Relaxed surfaces of Hf4BN2 (Cmcm)

Miller indices refer to the conventional cell with roughly a = 3.3 Å, b = 10.6 Å, c = 11.1 Å. A slab's termination, or an adsorbate's site, needn't be the most stable one. Unless it was free, the lattice is the bulk crystal's, which may come from another functional.

A (130) slab with O added as an adsorbate (8 B, 32 Hf, 16 N and 1 O atoms), relaxed in RPBE with the first 28 atoms held:
57
Lattice="7.2837 0 0 0 11.1269 0 0 0 23.8793" pbc="T T F"
B 1.898 8.345 6.359
Hf 4.285 8.345 6.366
N 4.902 6.279 6.816
Hf 7.141 6.902 6.752
Hf 7.141 9.788 6.752
N 4.902 10.411 6.816
N 0.541 0.708 7.18
N 0.541 4.855 7.18
Hf 2.701 5.63 7.185
Hf 2.701 11.06 7.185
Hf 5.637 1.23 7.554
B 3.626 2.782 7.644
Hf 5.637 4.333 7.554
Hf 1.161 2.782 7.76
Hf 2.072 8.345 8.72
B 6.941 8.345 8.736
Hf 4.909 6.886 9.119
Hf 4.909 9.805 9.119
N 2.704 6.27 9.268
N 2.704 10.42 9.268
Hf 0.515 0.006 9.504
Hf 0.515 5.558 9.504
N 5.606 0.713 9.68
N 5.606 4.851 9.68
Hf 3.413 1.308 9.898
Hf 3.413 4.256 9.898
B 1.363 2.782 10.171
Hf 6.26 2.782 10.256
Hf 7.12 8.345 11.121
B 4.733 8.345 11.207
Hf 2.689 6.869 11.474
Hf 2.689 9.821 11.474
N 0.494 6.278 11.699
N 0.494 10.412 11.699
Hf 5.583 0 11.88
Hf 5.583 5.563 11.88
N 3.393 0.707 12.114
N 3.393 4.857 12.114
Hf 1.178 1.328 12.266
Hf 1.178 4.235 12.266
Hf 4.031 2.782 12.649
B 6.443 2.782 12.659
Hf 4.933 8.345 13.621
B 2.463 8.345 13.726
Hf 0.465 6.802 13.811
Hf 0.465 9.888 13.811
Hf 3.403 0.091 14.19
Hf 3.403 5.472 14.19
N 5.547 6.273 14.196
N 5.547 10.417 14.196
N 1.226 0.697 14.511
N 1.226 4.867 14.511
Hf 6.25 1.331 14.695
Hf 6.25 4.232 14.695
Hf 1.774 2.782 15.047
B 4.166 2.782 14.958
O 7.172 2.781 15.944

A (130) slab (8 B, 32 Hf and 16 N atoms), relaxed in RPBE with the first 28 atoms held:
56
Lattice="7.2837 0 0 0 11.1269 0 0 0 23.8793" pbc="T T F"
B 1.898 8.345 6.359
Hf 4.285 8.345 6.366
N 4.902 6.279 6.816
Hf 7.141 6.902 6.752
Hf 7.141 9.788 6.752
N 4.902 10.411 6.816
N 0.541 0.708 7.18
N 0.541 4.855 7.18
Hf 2.701 5.63 7.185
Hf 2.701 11.06 7.185
Hf 5.637 1.23 7.554
B 3.626 2.782 7.644
Hf 5.637 4.333 7.554
Hf 1.161 2.782 7.76
Hf 2.072 8.345 8.72
B 6.941 8.345 8.736
Hf 4.909 6.886 9.119
Hf 4.909 9.805 9.119
N 2.704 6.27 9.268
N 2.704 10.42 9.268
Hf 0.515 0.006 9.504
Hf 0.515 5.558 9.504
N 5.606 0.713 9.68
N 5.606 4.851 9.68
Hf 3.413 1.308 9.898
Hf 3.413 4.256 9.898
B 1.363 2.782 10.171
Hf 6.26 2.782 10.256
Hf 7.124 8.345 11.124
B 4.737 8.345 11.207
Hf 2.689 6.872 11.481
Hf 2.689 9.819 11.481
N 0.495 6.276 11.698
N 0.495 10.414 11.698
Hf 5.587 5.568 11.875
Hf 5.587 11.122 11.875
N 3.397 0.706 12.11
N 3.397 4.858 12.11
Hf 1.192 1.322 12.26
Hf 1.192 4.241 12.26
B 6.444 2.782 12.642
Hf 4.029 2.782 12.658
Hf 4.94 8.345 13.618
B 2.476 8.345 13.733
Hf 0.466 6.794 13.825
Hf 0.466 9.896 13.825
Hf 3.402 0.066 14.193
Hf 3.402 5.497 14.193
N 5.56 6.272 14.198
N 5.56 10.418 14.198
N 1.199 0.716 14.563
Hf 6.247 1.338 14.626
Hf 6.247 4.225 14.626
N 1.199 4.847 14.563
Hf 1.817 2.782 15.012
B 4.203 2.782 15.019

A (023) slab with Hf7N2 beyond the crystal's formula (6 B, 31 Hf and 14 N atoms), relaxed in r2SCAN:
51
Lattice="3.2762 0 0 1.6381 19.2859 0 0 0 26.4055" pbc="T T F"
Hf 3.275 4.01 7.592
Hf 1.638 6.659 7.667
Hf 1.638 9.942 8.106
N 3.276 11.378 8.309
B 3.276 7.986 8.745
N 1.638 4.799 8.811
Hf 1.638 12.924 8.884
N 3.276 14.588 8.856
Hf 1.638 15.966 9.285
Hf 3.276 0.052 9.811
Hf 1.638 2.883 9.934
Hf 3.276 5.638 10.132
Hf 1.638 8.254 10.52
Hf 3.276 10.93 10.594
Hf 3.276 14.213 11.126
N 1.638 15.746 11.439
N 1.638 6.33 11.603
B 1.638 12.35 11.561
N 3.276 9.115 11.836
Hf 3.276 17.302 11.764
B 3.276 2.952 11.921
N 1.638 18.893 11.904
Hf 1.638 1.143 12.286
Hf 1.638 4.452 12.786
Hf 3.276 7.17 12.884
Hf 1.638 9.869 13.203
Hf 3.276 12.569 13.521
Hf 1.638 15.286 13.619
Hf 1.638 18.595 14.119
N 1.638 0.846 14.502
B 3.276 16.787 14.484
Hf 3.276 2.436 14.641
N 3.276 10.623 14.57
B 1.638 7.388 14.845
N 1.638 13.408 14.802
N 1.638 3.992 14.966
Hf 3.276 5.526 15.279
Hf 3.276 8.808 15.812
Hf 1.638 11.484 15.885
Hf 3.276 14.1 16.273
Hf 1.638 16.856 16.472
Hf 1.638 0.4 16.594
Hf 1.638 3.772 17.121
N 3.276 5.151 17.55
Hf 1.638 6.815 17.522
N 1.638 14.939 17.595
B 3.276 11.752 17.661
N 3.276 8.361 18.097
Hf 1.638 9.796 18.3
Hf 1.638 13.08 18.738
Hf 3.277 15.729 18.814

A (023) slab with Hf8N4 beyond the crystal's formula (14 B, 64 Hf and 32 N atoms), relaxed in r2SCAN:
110
Lattice="6.5525 0 0 1.6381 19.2859 0 0 0 27.049" pbc="T T F"
Hf 1.643 16.148 7.785
Hf 3.211 18.863 7.832
Hf 6.627 18.857 7.833
Hf 3.279 2.286 7.991
Hf 6.554 2.348 8.021
Hf 3.277 5.588 8.447
Hf 6.554 5.601 8.448
N 1.64 7.028 8.642
N 4.915 7.025 8.638
N 3.25 16.896 8.869
N 6.583 16.901 8.862
N 3.28 0.396 9.06
N 6.555 0.44 9.106
B 1.646 3.615 9.09
B 4.91 3.621 9.084
N 4.918 10.247 9.142
Hf 3.283 8.583 9.207
Hf 6.549 8.588 9.205
N 1.639 10.212 9.196
B 1.64 13.569 9.303
Hf 3.238 11.691 9.536
Hf 6.6 11.691 9.534
Hf 6.572 15.057 10.145
Hf 4.919 17.741 10.115
Hf 3.26 15.059 10.155
Hf 1.649 17.844 10.261
Hf 4.902 1.242 10.471
Hf 1.651 1.256 10.464
Hf 3.278 3.887 10.862
Hf 6.553 3.885 10.86
Hf 1.64 6.576 10.92
Hf 4.915 6.581 10.921
Hf 1.642 9.896 11.432
Hf 4.917 9.902 11.411
N 3.272 11.438 11.701
N 6.564 11.438 11.696
B 3.277 8.048 11.834
B 6.554 8.049 11.837
N 3.275 1.954 11.935
N 6.556 1.965 11.934
Hf 1.644 13.023 11.962
Hf 4.912 12.981 12.06
B 6.546 17.965 12.12
N 1.638 4.762 12.164
N 4.915 4.763 12.164
B 3.277 17.925 12.206
N 3.285 14.563 12.272
N 6.544 14.556 12.252
Hf 1.631 16.096 12.619
Hf 4.919 16.101 12.608
Hf 3.28 0.101 13.129
Hf 6.544 0.106 13.133
Hf 1.639 2.819 13.234
Hf 4.915 2.819 13.228
Hf 3.276 5.533 13.524
Hf 6.552 5.533 13.524
Hf 1.638 8.248 13.821
Hf 4.914 8.248 13.815
Hf 3.272 10.965 13.92
Hf 6.561 10.961 13.916
Hf 3.272 14.251 14.441
Hf 6.559 14.257 14.43
B 4.914 12.427 14.843
N 1.646 15.796 14.797
N 4.906 15.789 14.776
N 1.637 6.303 14.885
N 4.914 6.305 14.885
B 1.644 12.387 14.929
Hf 3.278 17.371 14.989
N 3.278 9.112 15.114
N 6.549 9.102 15.115
Hf 6.547 17.33 15.087
B 3.276 3.018 15.215
B 6.551 3.017 15.211
N 4.919 18.915 15.348
N 1.627 18.915 15.353
Hf 1.636 1.164 15.637
Hf 4.91 1.17 15.617
Hf 1.637 4.486 16.128
Hf 4.913 4.491 16.129
Hf 3.274 7.179 16.187
Hf 6.552 7.182 16.189
Hf 1.65 9.825 16.578
Hf 4.901 9.81 16.585
Hf 6.541 12.509 16.788
Hf 3.271 12.611 16.934
Hf 1.618 15.295 16.904
Hf 4.931 15.294 16.894
Hf 1.591 18.661 17.515
Hf 4.953 18.661 17.513
B 6.55 16.783 17.746
Hf 3.27 2.483 17.842
Hf 6.556 2.479 17.844
N 1.635 0.82 17.907
N 4.913 0.854 17.853
N 6.55 10.626 17.942
B 1.642 7.446 17.965
B 4.907 7.451 17.959
N 3.273 10.671 17.988
N 1.607 13.451 18.187
N 4.941 13.456 18.18
N 1.637 4.041 18.411
N 4.912 4.038 18.407
Hf 3.275 5.478 18.602
Hf 6.551 5.465 18.601
Hf 6.551 8.718 19.028
Hf 3.273 8.78 19.058
Hf 1.564 11.496 19.216
Hf 4.98 11.489 19.217
Hf 6.548 14.205 19.264

A (023) slab with Hf6N4 beyond the crystal's formula (14 B, 62 Hf and 32 N atoms), relaxed in r2SCAN:
108
Lattice="3.2762 0 0 0 38.5719 0 0 0 26.4055" pbc="T T F"
Hf 1.638 23.241 7.542
Hf 0 3.875 7.644
Hf 0 25.981 7.647
Hf 1.638 6.607 7.708
Hf 1.638 9.889 8.119
Hf 0 29.254 8.103
N 0 11.311 8.299
N 1.638 30.681 8.309
N 1.638 21.497 8.68
B 1.638 27.257 8.747
N 0 2.108 8.801
B 0 7.908 8.791
N 0 14.471 8.823
N 0 24.045 8.774
N 1.638 4.718 8.852
Hf 1.638 12.894 8.86
Hf 0 32.225 8.888
N 1.638 33.894 8.864
Hf 1.638 16.036 9.156
B 0 17.793 9.239
Hf 0 35.258 9.299
Hf 1.638 19.409 9.651
Hf 0 0.198 9.817
Hf 0 22.145 9.886
Hf 1.638 2.847 10.005
Hf 1.638 24.993 10.093
Hf 0 5.651 10.169
Hf 0 27.564 10.51
Hf 1.638 8.231 10.56
Hf 0 10.894 10.586
Hf 1.638 30.232 10.6
Hf 0 14.222 11.058
Hf 1.638 33.497 11.138
N 1.638 15.775 11.321
N 0 35.04 11.443
B 1.638 12.397 11.454
Hf 0 17.353 11.617
N 0 25.618 11.579
B 0 31.642 11.578
N 1.638 6.301 11.657
N 1.638 18.907 11.844
N 1.638 28.409 11.833
Hf 1.638 36.597 11.795
N 0 9.097 11.854
B 1.638 22.247 11.963
N 0 38.168 11.953
B 0 2.924 12.094
Hf 0 20.435 12.237
Hf 1.638 1.101 12.349
Hf 0 23.752 12.781
Hf 1.638 4.451 12.869
Hf 0 7.155 12.931
Hf 1.638 26.463 12.872
Hf 1.638 9.869 13.203
Hf 0 29.155 13.203
Hf 0 12.583 13.474
Hf 1.638 15.287 13.536
Hf 1.638 31.848 13.533
Hf 0 34.558 13.625
Hf 1.638 18.638 14.057
Hf 0 37.875 14.168
B 0 16.815 14.311
B 1.638 36.063 14.442
N 0 20.143 14.453
N 1.638 0.832 14.561
N 0 10.642 14.551
Hf 1.638 21.713 14.611
N 1.638 29.901 14.573
N 1.638 13.437 14.748
Hf 0 2.385 14.788
B 0 26.669 14.827
N 0 32.693 14.826
B 1.638 7.341 14.951
N 0 23.27 14.963
N 1.638 3.963 15.084
Hf 0 5.516 15.347
Hf 1.638 24.813 15.268
Hf 0 8.844 15.82
Hf 1.638 11.507 15.845
Hf 1.638 28.078 15.805
Hf 0 30.746 15.895
Hf 0 14.087 16.236
Hf 1.638 33.317 16.312
Hf 1.638 16.891 16.401
Hf 0 36.165 16.52
Hf 0 19.541 16.588
Hf 1.638 0.329 16.754
Hf 0 23.053 17.106
B 0 1.946 17.166
Hf 1.638 3.702 17.25
Hf 1.638 6.844 17.546
N 1.638 24.417 17.541
Hf 0 26.086 17.517
N 0 5.268 17.582
B 0 11.831 17.614
N 1.638 15.021 17.553
N 0 17.631 17.604
N 0 34.265 17.632
B 1.638 31.054 17.658
N 1.638 36.813 17.725
N 0 8.427 18.106
N 1.638 27.63 18.096
Hf 1.638 9.85 18.287
Hf 0 29.057 18.302
Hf 1.638 13.131 18.697
Hf 0 15.864 18.761
Hf 0 32.33 18.758
Hf 1.638 35.069 18.864

A (023) slab with Hf7N4 beyond the crystal's formula (6 B, 31 Hf and 16 N atoms), relaxed in r2SCAN:
53
Lattice="3.2762 0 0 1.6381 19.2859 0 0 0 26.4055" pbc="T T F"
Hf 3.276 3.909 7.599
Hf 1.638 6.647 7.67
Hf 1.638 9.929 8.106
N 3.276 11.36 8.301
N 3.276 2.132 8.748
N 1.638 4.747 8.81
B 3.276 7.934 8.763
N 3.276 14.587 8.831
Hf 1.638 12.909 8.869
Hf 1.638 15.952 9.253
Hf 3.276 0.214 9.764
Hf 1.638 2.857 9.946
Hf 3.276 5.672 10.129
Hf 1.638 8.258 10.528
Hf 3.276 10.929 10.594
Hf 3.276 14.205 11.104
N 1.638 15.757 11.393
N 1.638 6.321 11.608
B 1.638 12.355 11.552
N 3.276 9.111 11.839
Hf 3.276 17.311 11.763
N 1.638 18.881 11.861
B 3.276 2.929 12.036
Hf 1.638 1.116 12.305
Hf 1.638 4.458 12.826
Hf 3.276 7.17 12.895
Hf 1.638 9.869 13.203
Hf 3.276 12.568 13.51
Hf 1.638 15.281 13.58
Hf 1.638 18.623 14.1
B 3.276 16.809 14.37
N 1.638 0.858 14.544
Hf 3.276 2.428 14.643
N 3.276 10.628 14.566
N 1.638 13.417 14.797
B 1.638 7.383 14.854
N 1.638 3.981 15.013
Hf 3.276 5.533 15.302
Hf 3.276 8.809 15.812
Hf 1.638 11.48 15.877
Hf 3.276 14.067 16.276
Hf 1.638 16.881 16.46
Hf 1.638 0.239 16.641
Hf 1.638 3.787 17.153
Hf 1.638 6.829 17.537
N 3.276 5.151 17.575
B 3.276 11.805 17.643
N 1.638 14.991 17.595
N 3.276 17.607 17.658
N 3.276 8.379 18.104
Hf 1.638 9.809 18.3
Hf 1.638 13.092 18.735
Hf 3.276 15.83 18.807
